Relaxed crystal structures

IrSiO4 (Pmma), relaxed in r2SCAN:
{"group": "Pmma", "cell": {"a": 7.186, "b": 2.989, "c": 6.567}, "sites": [["Ir", "2a", 0, 0, 0], ["Si", "2f", 0.25, 0.5, 0.3374], ["O", "2e", 0.25, 0, 0.4455], ["O", "2e", 0.25, 0, 0.9013], ["O", "4j", 0.058, 0.5, 0.2009]]}

IrSiO4 (Cmcm), relaxed in r2SCAN:
{"group": "Cmcm", "cell": {"a": 5.291, "b": 7.86, "c": 6.335}, "sites": [["Ir", "4a", 0, 0, 0], ["Si", "4c", 0, 0.3508, 0.25], ["O", "8f", 0, 0.2461, 0.0327], ["O", "8g", 0.2585, 0.4733, 0.25]]}

IrSiO4 (Cmmm), relaxed in r2SCAN:
{"group": "Cmmm", "cell": {"a": 6.181, "b": 6.17, "c": 37.916}, "sites": [["Ir", "2a", 0, 0, 0], ["Ir", "4l", 0, 0.5, 0.0424], ["Ir", "4k", 0, 0, 0.0847], ["Ir", "4l", 0, 0.5, 0.1272], ["Ir", "4k", 0, 0, 0.1694], ["Ir", "4l", 0, 0.5, 0.2123], ["Ir", "4k", 0, 0, 0.2532], ["Si", "4l", 0, 0.5, 0.2924], ["Si", "4k", 0, 0, 0.3275], ["Si", "4l", 0, 0.5, 0.3618], ["Si", "4k", 0, 0, 0.3965], ["Si", "4l", 0, 0.5, 0.4309], ["Si", "4k", 0, 0, 0.4655], ["Si", "2c", 0.5, 0, 0.5], ["O", "4g", 0.3116, 0, 0], ["O", "8n", 0, 0.1884, 0.0424], ["O", "8o", 0.3116, 0, 0.0848], ["O", "8n", 0, 0.1884, 0.1271], ["O", "8o", 0.312, 0, 0.1695], ["O", "8n", 0, 0.1903, 0.2117], ["O", "8o", 0.3167, 0, 0.2558], ["O", "8n", 0, 0.1985, 0.2943], ["O", "8o", 0.3107, 0, 0.3271], ["O", "8n", 0, 0.1881, 0.3621], ["O", "8o", 0.3122, 0, 0.3964], ["O", "8n", 0, 0.188, 0.431], ["O", "8o", 0.3122, 0, 0.4655], ["O", "4j", 0, 0.188, 0.5]]}

IrSiO4 (P21), relaxed in r2SCAN:
{"group": "P2_1", "cell": {"a": 5.437, "b": 4.66, "c": 26.773, "beta": 96.25}, "sites": [["Ir", "2a", 0.2486, 0.0119, 0.0002], ["Ir", "2a", 0.9573, 0.01, 0.0965], ["Ir", "2a", 0.4605, 0.5127, 0.0947], ["Ir", "2a", 0.6594, 0.0057, 0.1907], ["Ir", "2a", 0.1857, 0.5, 0.1906], ["Si", "2a", 0.8466, 0.5211, 0.2677], ["Si", "2a", 0.5789, 0.2922, 0.3516], ["Si", "2a", 0.2433, 0.7877, 0.3351], ["Si", "2a", 0.9469, -0.0471, 0.4199], ["Si", "2a", 0.3279, 0.2492, 0.4953], ["O", "2a", 0.4659, 0.324, 0.0285], ["O", "2a", 0.9649, 0.1993, 0.0289], ["O", "2a", 0.7447, 0.6989, 0.0667], ["O", "2a", 0.2431, 0.825, 0.067], ["O", "2a", 0.1724, 0.3303, 0.1235], ["O", "2a", 0.6735, 0.2017, 0.1245], ["O", "2a", 0.4511, 0.7009, 0.161], ["O", "2a", 0.954, 0.8191, 0.1641], ["O", "2a", 0.8964, 0.312, 0.2199], ["O", "2a", 0.3972, 0.2086, 0.2183], ["O", "2a", 0.6558, 0.7755, 0.2547], ["O", "2a", 0.7798, 0.3139, 0.3119], ["O", "2a", 0.1303, 0.6526, 0.2805], ["O", "2a", 0.473, 0.6064, 0.3618], ["O", "2a", 0.3407, 0.1083, 0.3293], ["O", "2a", 0.7165, 0.1635, 0.4029], ["O", "2a", 0.0228, 0.7807, 0.3714], ["O", "2a", 0.861, 0.7373, 0.4619], ["O", "2a", 0.1851, 0.1349, 0.4432], ["O", "2a", 0.4234, 0.5705, 0.4869]]}

IrSiO4 (P21), relaxed in r2SCAN:
{"group": "P2_1", "cell": {"a": 5.355, "b": 4.586, "c": 32.171, "beta": 91.74}, "sites": [["Ir", "2a", 0.2498, 0.0022, 0], ["Ir", "2a", 0.9235, 0.0023, 0.0802], ["Ir", "2a", 0.4241, 0.5011, 0.0802], ["Ir", "2a", 0.597, -0.0049, 0.1604], ["Ir", "2a", 0.0991, 0.5056, 0.1603], ["Ir", "2a", 0.2703, 0.012, 0.2391], ["Si", "2a", 0.7892, 0.4826, 0.2319], ["Si", "2a", 0.4493, 0.5402, 0.3024], ["Si", "2a", 0.1469, 0.3229, 0.3726], ["Si", "2a", 0.811, 0.819, 0.362], ["Si", "2a", 0.486, 0.9844, 0.4329], ["Si", "2a", 0.8287, 0.2992, 0.496], ["O", "2a", 0.4532, 0.3162, 0.0246], ["O", "2a", 0.953, 0.1882, 0.0245], ["O", "2a", 0.7207, 0.6879, 0.0557], ["O", "2a", 0.2208, 0.8159, 0.0557], ["O", "2a", 0.1276, 0.3157, 0.1047], ["O", "2a", 0.6247, 0.1856, 0.1047], ["O", "2a", 0.3966, 0.6843, 0.1358], ["O", "2a", 0.8954, 0.8166, 0.1358], ["O", "2a", 0.791, 0.3272, 0.1842], ["O", "2a", 0.302, 0.1904, 0.1842], ["O", "2a", 0.0497, 0.7091, 0.2151], ["O", "2a", 0.5873, 0.7882, 0.2179], ["O", "2a", 0.5272, 0.3469, 0.2603], ["O", "2a", 0.9865, 0.2624, 0.258], ["O", "2a", 0.2516, 0.7946, 0.2913], ["O", "2a", 0.3527, 0.3188, 0.3369], ["O", "2a", 0.7117, 0.6891, 0.3176], ["O", "2a", 0.0547, 0.651, 0.3804], ["O", "2a", 0.8976, 0.1514, 0.3573], ["O", "2a", 0.2674, 0.1972, 0.4152], ["O", "2a", 0.5903, 0.792, 0.3951], ["O", "2a", 0.375, 0.7751, 0.4681], ["O", "2a", 0.7107, 0.1796, 0.4527], ["O", "2a", 0.9175, 0.631, 0.4898]]}

IrSiO4 (P21), relaxed in r2SCAN:
{"group": "P2_1", "cell": {"a": 5.508, "b": 4.607, "c": 32.502, "beta": 96.1}, "sites": [["Ir", "2a", 0.1049, 0.011, 0.0395], ["Ir", "2a", 0.6066, 0.5108, 0.0393], ["Ir", "2a", 0.8156, 0.009, 0.1189], ["Ir", "2a", 0.3184, 0.512, 0.1175], ["Ir", "2a", 0.5204, 0.0049, 0.1965], ["Ir", "2a", 0.0461, 0.499, 0.1966], ["Si", "2a", 0.7148, 0.5224, 0.26], ["Si", "2a", 0.4428, 0.2928, 0.3279], ["Si", "2a", 0.1147, 0.7972, 0.3123], ["Si", "2a", 0.8103, 0.9745, 0.3828], ["Si", "2a", 0.9691, 0.471, 0.4357], ["Si", "2a", 0.3353, 0.7782, 0.4937], ["O", "2a", 0.3876, 0.8217, 0.0156], ["O", "2a", 0.8883, 0.6997, 0.0157], ["O", "2a", 0.3239, 0.3217, 0.0628], ["O", "2a", 0.8235, 0.2001, 0.0633], ["O", "2a", 0.5998, 0.7002, 0.0942], ["O", "2a", 0.0985, 0.8223, 0.0945], ["O", "2a", 0.0343, 0.3269, 0.1414], ["O", "2a", 0.534, 0.2028, 0.142], ["O", "2a", 0.3087, 0.7024, 0.1721], ["O", "2a", 0.8116, 0.8156, 0.1745], ["O", "2a", 0.7599, 0.3063, 0.221], ["O", "2a", 0.2612, 0.2095, 0.2193], ["O", "2a", 0.5227, 0.7755, 0.2496], ["O", "2a", 0.6604, 0.3277, 0.2988], ["O", "2a", 0.9967, 0.6554, 0.268], ["O", "2a", 0.3305, 0.6064, 0.3362], ["O", "2a", 0.219, 0.1127, 0.3048], ["O", "2a", 0.5532, 0.1383, 0.3704], ["O", "2a", 0.8997, 0.8228, 0.3422], ["O", "2a", 1.0034, 0.2205, 0.4017], ["O", "2a", 0.7812, 0.7205, 0.4164], ["O", "2a", 0.2243, 0.6282, 0.451], ["O", "2a", 0.8703, 0.3175, 0.4751], ["O", "2a", 0.447, 0.0868, 0.483]]}

IrSiO4 (C2), relaxed in r2SCAN:
{"group": "C2", "cell": {"a": 6.499, "b": 6.482, "c": 42.164, "beta": 93.7}, "sites": [["Ir", "2a", 0, 0, 0], ["Ir", "4c", 0.0154, 0.5, 0.0371], ["Ir", "4c", 0.0307, 0.0001, 0.074], ["Ir", "4c", 0.0456, 0.5002, 0.1113], ["Ir", "4c", 0.0623, -0.0003, 0.1477], ["Ir", "4c", 0.0833, 0.5033, 0.186], ["Ir", "4c", 0.076, 0.0078, 0.2207], ["Si", "4c", 0.4369, 0.8914, 0.2578], ["Si", "4c", 0.5874, 0.2547, 0.2959], ["Si", "4c", 0.9283, 0.0767, 0.3368], ["Si", "4c", 0.7745, 0.7472, 0.3777], ["Si", "4c", 0.4678, 0.9227, 0.4186], ["Si", "4c", 0.6559, 0.2522, 0.4593], ["Si", "2b", 0, 0.0798, 0.5], ["O", "4c", 0.3062, 0, 0], ["O", "4c", 0.0151, 0.194, 0.037], ["O", "4c", 0.0156, 0.806, 0.037], ["O", "4c", 0.3371, 0.0008, 0.0741], ["O", "4c", 0.7243, -0.0005, 0.0741], ["O", "4c", 0.0449, 0.1945, 0.111], ["O", "4c", 0.0475, 0.8058, 0.111], ["O", "4c", 0.368, 0.0028, 0.1484], ["O", "4c", 0.7554, -0.0012, 0.1481], ["O", "4c", 0.0683, 0.1956, 0.1845], ["O", "4c", 0.0792, 0.8076, 0.1848], ["O", "4c", 0.3929, 1.0104, 0.2236], ["O", "4c", 0.7867, -0.0028, 0.2211], ["O", "4c", 0.5936, 0.7064, 0.2568], ["O", "4c", 0.4823, 0.0358, 0.2885], ["O", "4c", 0.7474, 0.2383, 0.3267], ["O", "4c", 0.8951, 0.9554, 0.3696], ["O", "4c", 0.6548, 0.7744, 0.4099], ["O", "4c", 0.5172, 0.0512, 0.4511], ["O", "4c", 0.8, 0.2207, 0.4916], ["O", "4c", 0.6922, 0.3165, 0.2626], ["O", "4c", 0.9311, 0.9303, 0.3058], ["O", "4c", 0.6387, 0.7008, 0.3451], ["O", "4c", 0.4283, 0.0579, 0.3865], ["O", "4c", 0.7701, 0.2883, 0.4268], ["O", "4c", 0.0176, 0.9483, 0.4677]]}

IrSiO4 (P1), relaxed in r2SCAN:
{"group": "P1", "cell": {"a": 6.276, "b": 6.466, "c": 20.833, "alpha": 85.99, "beta": 94.69, "gamma": 89.64}, "sites": [["Ir", "1a", 0, 0.25, 0], ["Ir", "1a", -0.0005, 0.7508, -0.0001], ["Ir", "1a", 0.4952, 0.0053, -0.003], ["Ir", "1a", 0.4991, 0.5024, -0.0049], ["Ir", "1a", 0.458, 0.2856, 0.8449], ["Ir", "1a", 0.4578, 0.7858, 0.845], ["Ir", "1a", 0.9595, 0.0357, 0.8461], ["Ir", "1a", 0.9566, 0.5343, 0.8459], ["Ir", "1a", 0.9159, 0.3205, 0.6924], ["Ir", "1a", 0.916, 0.82, 0.6927], ["Ir", "1a", 0.4129, 0.0745, 0.6937], ["Ir", "1a", 0.4196, 0.5696, 0.6933], ["Si", "1a", 0.2719, 0.9547, 0.124], ["Si", "1a", 0.7917, 0.4767, 0.1171], ["Si", "1a", 0.0329, 0.2111, 0.2172], ["Si", "1a", 0.5786, 0.6858, 0.2048], ["Si", "1a", 0.3715, 0.3976, 0.2901], ["Si", "1a", 0.8235, 0.9023, 0.3129], ["Si", "1a", 0.1906, 0.6565, 0.3879], ["Si", "1a", 0.5824, 0.1457, 0.3933], ["Si", "1a", 0.3915, 0.9221, 0.493], ["Si", "1a", 0.8769, 0.4041, 0.467], ["Si", "1a", 0.107, 0.0815, 0.5715], ["Si", "1a", 0.656, 0.624, 0.5708], ["O", "1a", 0.3078, 0.2593, -0.0057], ["O", "1a", 0.3096, 0.7477, -0.0022], ["O", "1a", 0.6875, 0.2473, -0.0044], ["O", "1a", 0.6871, 0.7575, -0.0016], ["O", "1a", 0.0603, 0.9734, 0.0658], ["O", "1a", 0.9789, 0.4923, 0.0629], ["O", "1a", 0.4855, 1.0176, 0.0893], ["O", "1a", 0.5482, 0.463, 0.0868], ["O", "1a", 0.9955, 0.0144, 0.9417], ["O", "1a", 0.9705, 0.5128, 0.9413], ["O", "1a", 0.4789, 0.022, 0.902], ["O", "1a", 0.4684, 0.524, 0.9009], ["O", "1a", 0.1472, 0.285, 0.8457], ["O", "1a", 0.1471, 0.784, 0.8457], ["O", "1a", 0.769, 0.2854, 0.8457], ["O", "1a", 0.7689, 0.7865, 0.8457], ["O", "1a", 0.449, 0.0469, 0.7885], ["O", "1a", 0.4363, 0.5505, 0.7881], ["O", "1a", 0.9433, 0.0581, 0.7509], ["O", "1a", 0.92, 0.5558, 0.7506], ["O", "1a", 0.2272, 0.3276, 0.6969], ["O", "1a", 0.2274, 0.8166, 0.6918], ["O", "1a", 0.6068, 0.3145, 0.696], ["O", "1a", 0.6043, 0.8268, 0.6918], ["O", "1a", 0.9326, 0.0734, 0.6296], ["O", "1a", 0.8657, 0.5936, 0.628], ["O", "1a", 0.3426, 0.1394, 0.6021], ["O", "1a", 0.4358, 0.5589, 0.6013], ["O", "1a", 0.2106, 0.0941, 0.1806], ["O", "1a", 0.7842, 0.6747, 0.161], ["O", "1a", 0.3481, 0.7371, 0.1639], ["O", "1a", 0.8458, 0.2694, 0.1616], ["O", "1a", 0.1487, 0.4096, 0.2459], ["O", "1a", 0.6358, 0.8435, 0.2598], ["O", "1a", 0.9396, 0.0962, 0.2789], ["O", "1a", 0.5572, 0.4622, 0.2437], ["O", "1a", 0.3611, 0.5398, 0.3497], ["O", "1a", 0.7299, 0.9469, 0.381], ["O", "1a", 0.4283, 0.173, 0.3266], ["O", "1a", 1.0109, 0.7343, 0.3317], ["O", "1a", 0.3453, 0.8076, 0.4272], ["O", "1a", 0.753, 0.3306, 0.4021], ["O", "1a", 1.0707, 0.5408, 0.4446], ["O", "1a", 0.4549, 0.1454, 0.4587], ["O", "1a", 0.1747, 0.8865, 0.5315], ["O", "1a", 0.7065, 0.503, 0.5098], ["O", "1a", 0.6088, 0.8581, 0.5392], ["O", "1a", -0.0089, 0.2289, 0.5158]]}

IrSiO4 (P21), relaxed in r2SCAN:
{"group": "P2_1", "cell": {"a": 4.567, "b": 4.587, "c": 40.4, "beta": 89.67}, "sites": [["Ir", "2a", 0.2489, 0.5238, 0.0194], ["Ir", "2a", 0.7469, 0.0236, 0.0578], ["Ir", "2a", 0.2444, 0.5229, 0.0968], ["Ir", "2a", 0.7435, 0.0247, 0.1347], ["Ir", "2a", 0.25, 0.5259, 0.1748], ["Ir", "2a", 0.7314, 1, 0.211], ["Si", "2a", 0.9648, 0.4639, 0.2497], ["Si", "2a", 0.4664, 0.2481, 0.2902], ["Si", "2a", 0.5236, 0.727, 0.3357], ["Si", "2a", 0.01, 0.7692, 0.3829], ["Si", "2a", 1.002, 0.2721, 0.4298], ["Si", "2a", 0.5007, 0.2678, 0.4767], ["O", "2a", 0.9424, 0.8299, 0.0193], ["O", "2a", 0.5554, 0.2176, 0.0193], ["O", "2a", 0.054, 0.3297, 0.058], ["O", "2a", 0.4397, 0.7174, 0.058], ["O", "2a", 0.9379, 0.8284, 0.0965], ["O", "2a", 0.5522, 0.2189, 0.0965], ["O", "2a", 0.0522, 0.3275, 0.1355], ["O", "2a", 0.435, 0.7184, 0.1353], ["O", "2a", 0.9274, 0.8195, 0.1732], ["O", "2a", 0.5513, 0.2181, 0.1735], ["O", "2a", 0.052, 0.3127, 0.2142], ["O", "2a", 0.431, 0.7188, 0.2115], ["O", "2a", 0.9249, 0.8045, 0.2487], ["O", "2a", 0.1532, 0.3792, 0.2816], ["O", "2a", 0.6491, 0.2755, 0.2551], ["O", "2a", 0.6398, 0.4361, 0.3177], ["O", "2a", 0.4175, 0.9321, 0.3058], ["O", "2a", 0.767, 0.8905, 0.3577], ["O", "2a", 0.2656, 0.6283, 0.3607], ["O", "2a", 0.1399, 0.0264, 0.4058], ["O", "2a", 0.8657, 0.5259, 0.4069], ["O", "2a", 0.2516, 0.4073, 0.4534], ["O", "2a", 0.7515, 0.1305, 0.4531], ["O", "2a", 0.6386, 0.5169, 0.5001]]}

IrSiO4 (P1), relaxed in r2SCAN:
{"group": "P1", "cell": {"a": 4.586, "b": 4.576, "c": 43.685, "alpha": 92.87, "beta": 92.45, "gamma": 89.9}, "sites": [["Ir", "1a", 0, 0, 0], ["Ir", "1a", 0.5144, 0.517, 0.0358], ["Ir", "1a", 0.0287, 0.0339, 0.0715], ["Ir", "1a", 0.5426, 0.5505, 0.1075], ["Ir", "1a", 0.0587, 0.0684, 0.1427], ["Ir", "1a", 0.575, 0.5947, 0.1798], ["Ir", "1a", 0.0626, 0.0939, 0.2134], ["Ir", "1a", 0.4855, 0.4831, 0.9642], ["Ir", "1a", 0.9711, 0.9663, 0.9285], ["Ir", "1a", 0.457, 0.4498, 0.8925], ["Ir", "1a", 0.9417, 0.9311, 0.8573], ["Ir", "1a", 0.4182, 0.4121, 0.8202], ["Ir", "1a", 0.9214, 0.9224, 0.7867], ["Si", "1a", 0.5407, 0.3463, 0.2492], ["Si", "1a", 0.3403, 0.868, 0.2867], ["Si", "1a", 0.8364, 0.9475, 0.3289], ["Si", "1a", 0.8967, 0.4572, 0.3726], ["Si", "1a", 0.4173, 0.4732, 0.416], ["Si", "1a", 0.4306, 0.9949, 0.4594], ["Si", "1a", 0.9467, 0.0117, 0.5028], ["Si", "1a", 0.9686, 0.5349, 0.5463], ["Si", "1a", 0.4979, 0.5991, 0.5901], ["Si", "1a", 0.4654, 0.0995, 0.6332], ["Si", "1a", -0.0047, 0.1327, 0.6743], ["Si", "1a", 0.1663, 0.6539, 0.7139], ["Si", "1a", 0.6787, 0.4438, 0.7509], ["O", "1a", 0.3066, 0.3061, 0], ["O", "1a", 0.6934, 0.6939, 0], ["O", "1a", 0.8205, 0.2107, 0.0357], ["O", "1a", 0.2083, 0.8231, 0.0358], ["O", "1a", 0.7922, 0.1773, 0.9642], ["O", "1a", 0.1789, 0.7889, 0.9642], ["O", "1a", 0.3347, 0.341, 0.0716], ["O", "1a", 0.7226, 0.7268, 0.0716], ["O", "1a", 0.2785, 0.272, 0.9284], ["O", "1a", 0.6637, 0.6606, 0.9284], ["O", "1a", 0.8479, 0.2438, 0.1073], ["O", "1a", 0.2386, 0.8582, 0.1072], ["O", "1a", 0.7638, 0.1446, 0.8928], ["O", "1a", 0.1492, 0.7537, 0.8928], ["O", "1a", 0.3616, 0.3776, 0.1434], ["O", "1a", 0.7527, 0.76, 0.1432], ["O", "1a", 0.6328, 0.6281, 0.8566], ["O", "1a", 0.2496, 0.2374, 0.8568], ["O", "1a", 0.8679, 0.2711, 0.1783], ["O", "1a", 0.2669, 0.8956, 0.1786], ["O", "1a", 0.7402, 0.1184, 0.8217], ["O", "1a", 0.118, 0.7209, 0.8214], ["O", "1a", 0.3763, 0.4158, 0.2162], ["O", "1a", 0.6027, 0.6075, 0.7839], ["O", "1a", 0.7821, 0.794, 0.2138], ["O", "1a", 0.2215, 0.2015, 0.7864], ["O", "1a", 0.8811, 0.3057, 0.2483], ["O", "1a", 0.702, 0.1009, 0.752], ["O", "1a", 0.4678, 0.5507, 0.2788], ["O", "1a", 0.3551, 0.0336, 0.2542], ["O", "1a", 0.5381, 0.0546, 0.3122], ["O", "1a", 0.0299, 0.8273, 0.3011], ["O", "1a", 0.0079, 0.2012, 0.3492], ["O", "1a", 0.7476, 0.7017, 0.3519], ["O", "1a", 0.1623, 0.5983, 0.3937], ["O", "1a", 0.6627, 0.3254, 0.3949], ["O", "1a", 0.561, 0.7347, 0.4378], ["O", "1a", 0.285, 0.2349, 0.4377], ["O", "1a", 0.6884, 0.1429, 0.4812], ["O", "1a", 0.1887, 0.8669, 0.4809], ["O", "1a", 0.4934, 0.5499, 0.7213], ["O", "1a", 1.0009, 0.607, 0.7461], ["O", "1a", 0.0438, 0.4763, 0.6832], ["O", "1a", 0.1209, -0.0131, 0.7051], ["O", "1a", 0.6533, 0.0985, 0.6653], ["O", "1a", 0.1484, 1.0049, 0.6438], ["O", "1a", 0.6139, 0.9006, 0.6067], ["O", "1a", 0.4129, 0.4109, 0.6184], ["O", "1a", 0.2294, 0.6835, 0.5672], ["O", "1a", 0.7325, 0.4264, 0.5695], ["O", "1a", 0.0916, 0.2677, 0.5251], ["O", "1a", 0.8183, 0.768, 0.524]]}

IrSiO4 (P21), relaxed in r2SCAN:
{"group": "P2_1", "cell": {"a": 5.36, "b": 4.702, "c": 21.544, "beta": 95.89}, "sites": [["Ir", "2a", 0.0525, -0.0022, 0.4399], ["Ir", "2a", 0.177, 0.5044, 0.3209], ["Ir", "2a", 0.3451, 0.5099, 0.677], ["Ir", "2a", 0.4484, 0, 0.5585], ["Si", "2a", 0.0483, 0.0304, 0.1001], ["Si", "2a", 0.247, 0.72, 0.7926], ["Si", "2a", 0.327, 0.2258, 0.9942], ["Si", "2a", 0.3874, 0.7057, 0.1928], ["O", "2a", 0.0216, 0.3173, 0.6452], ["O", "2a", 0.0445, 0.7032, 0.8418], ["O", "2a", 0.1271, 0.18, 0.5242], ["O", "2a", 0.1377, 0.2436, 0.048], ["O", "2a", 0.1459, 0.8085, 0.7205], ["O", "2a", 0.168, 0.6893, 0.237], ["O", "2a", 0.1817, 0.3359, 0.9295], ["O", "2a", 0.2281, 0.3218, 0.4057], ["O", "2a", 0.27, 0.6775, 0.5932], ["O", "2a", 0.2861, 0.8382, 0.1258], ["O", "2a", 0.3574, 0.2047, 0.29], ["O", "2a", 0.3698, 0.4041, 0.7762], ["O", "2a", 0.3719, 0.8158, 0.4757], ["O", "2a", 0.4207, 0.9047, 0.9852], ["O", "2a", 0.4754, 0.9118, 0.8226], ["O", "2a", 0.4791, 0.6912, 0.3592]]}

IrSiO4 (P1), no spin, relaxed in r2SCAN:
{"group": "P1", "cell": {"a": 5.399, "b": 4.675, "c": 32.179, "alpha": 90.97, "beta": 90.76, "gamma": 89.85}, "sites": [["Ir", "1a", 0, 0.006, 0], ["Ir", "1a", 0.5264, 0.5008, -0.0002], ["Ir", "1a", 0.3446, 0.0015, 0.9219], ["Ir", "1a", 0.8484, 0.5042, 0.9205], ["Ir", "1a", 0.6842, 0.9943, 0.8422], ["Ir", "1a", 0.186, 0.4941, 0.842], ["Ir", "1a", 0.0227, 0.9852, 0.7631], ["Ir", "1a", 0.5243, 0.4854, 0.763], ["Ir", "1a", 0.3615, 0.9786, 0.6846], ["Ir", "1a", 0.8647, 0.4762, 0.6833], ["Ir", "1a", 0.2128, 0.4689, 0.6044], ["Ir", "1a", 0.693, 0.9628, 0.6063], ["Si", "1a", 0.1496, 0.5293, 0.0636], ["Si", "1a", 0.8424, 0.3092, 0.1331], ["Si", "1a", 0.5149, 0.8037, 0.1192], ["Si", "1a", 0.1779, 0.9754, 0.1896], ["Si", "1a", 0.5239, 0.2789, 0.252], ["Si", "1a", 0.8637, 0.7791, 0.2598], ["Si", "1a", 0.1935, 0.4678, 0.323], ["Si", "1a", 0.5246, 0.7881, 0.3865], ["Si", "1a", 0.8659, 0.2909, 0.394], ["Si", "1a", 0.2051, 0.9882, 0.4567], ["Si", "1a", 0.5027, 0.3057, 0.5207], ["Si", "1a", 0.8748, 0.7948, 0.5288], ["O", "1a", 0.2218, 0.3165, 0.0241], ["O", "1a", 0.7233, 0.2109, 0.0228], ["O", "1a", 0.8077, 0.6974, 0.9754], ["O", "1a", 0.3092, 0.8182, 0.9778], ["O", "1a", 0.545, 0.3257, 0.9443], ["O", "1a", 0.0458, 0.1948, 0.9452], ["O", "1a", 0.1475, 0.6867, 0.8973], ["O", "1a", 0.6461, 0.8149, 0.8975], ["O", "1a", 0.8855, 0.3105, 0.8656], ["O", "1a", 0.3846, 0.1832, 0.8661], ["O", "1a", 0.4854, 0.6775, 0.8184], ["O", "1a", 0.9851, 0.8054, 0.8183], ["O", "1a", 0.2234, 0.302, 0.7867], ["O", "1a", 0.7229, 0.1737, 0.7868], ["O", "1a", 0.8241, 0.6678, 0.7393], ["O", "1a", 0.3232, 0.7961, 0.7395], ["O", "1a", 0.5633, 0.2941, 0.7077], ["O", "1a", 0.0612, 0.1648, 0.7076], ["O", "1a", 0.1616, 0.6634, 0.66], ["O", "1a", 0.6671, 0.7985, 0.6617], ["O", "1a", 0.9074, 0.2802, 0.6271], ["O", "1a", 0.4072, 0.1674, 0.6303], ["O", "1a", 0.9797, 0.7467, 0.5766], ["O", "1a", 0.4961, 0.6608, 0.5849], ["O", "1a", 0.9638, 0.7823, 0.0529], ["O", "1a", 0.0634, 0.3265, 0.1002], ["O", "1a", 0.4286, 0.6626, 0.0741], ["O", "1a", 0.7323, 0.6242, 0.1415], ["O", "1a", 0.6142, 0.1231, 0.1146], ["O", "1a", 0.9545, 0.1853, 0.1757], ["O", "1a", 0.2758, 0.8001, 0.1492], ["O", "1a", 0.0725, 0.7628, 0.2242], ["O", "1a", 0.4063, 0.1594, 0.2089], ["O", "1a", 0.6206, 0.6, 0.2455], ["O", "1a", 0.7662, 0.1018, 0.2667], ["O", "1a", 0.3155, 0.2664, 0.2876], ["O", "1a", 0.9807, 0.6674, 0.3028], ["O", "1a", 0.0696, 0.2706, 0.3577], ["O", "1a", 0.4079, 0.6679, 0.3434], ["O", "1a", 0.6208, 0.1108, 0.3807], ["O", "1a", 0.7696, 0.6141, 0.4006], ["O", "1a", 0.3146, 0.7716, 0.4219], ["O", "1a", -0.0087, 0.1859, 0.4368], ["O", "1a", 0.4344, 0.1734, 0.4751], ["O", "1a", 0.0838, 0.8163, 0.4945], ["O", "1a", 0.6684, 0.5821, 0.5096], ["O", "1a", 0.7185, 0.0919, 0.5427], ["O", "1a", 0.2539, 0.2929, 0.5473]]}
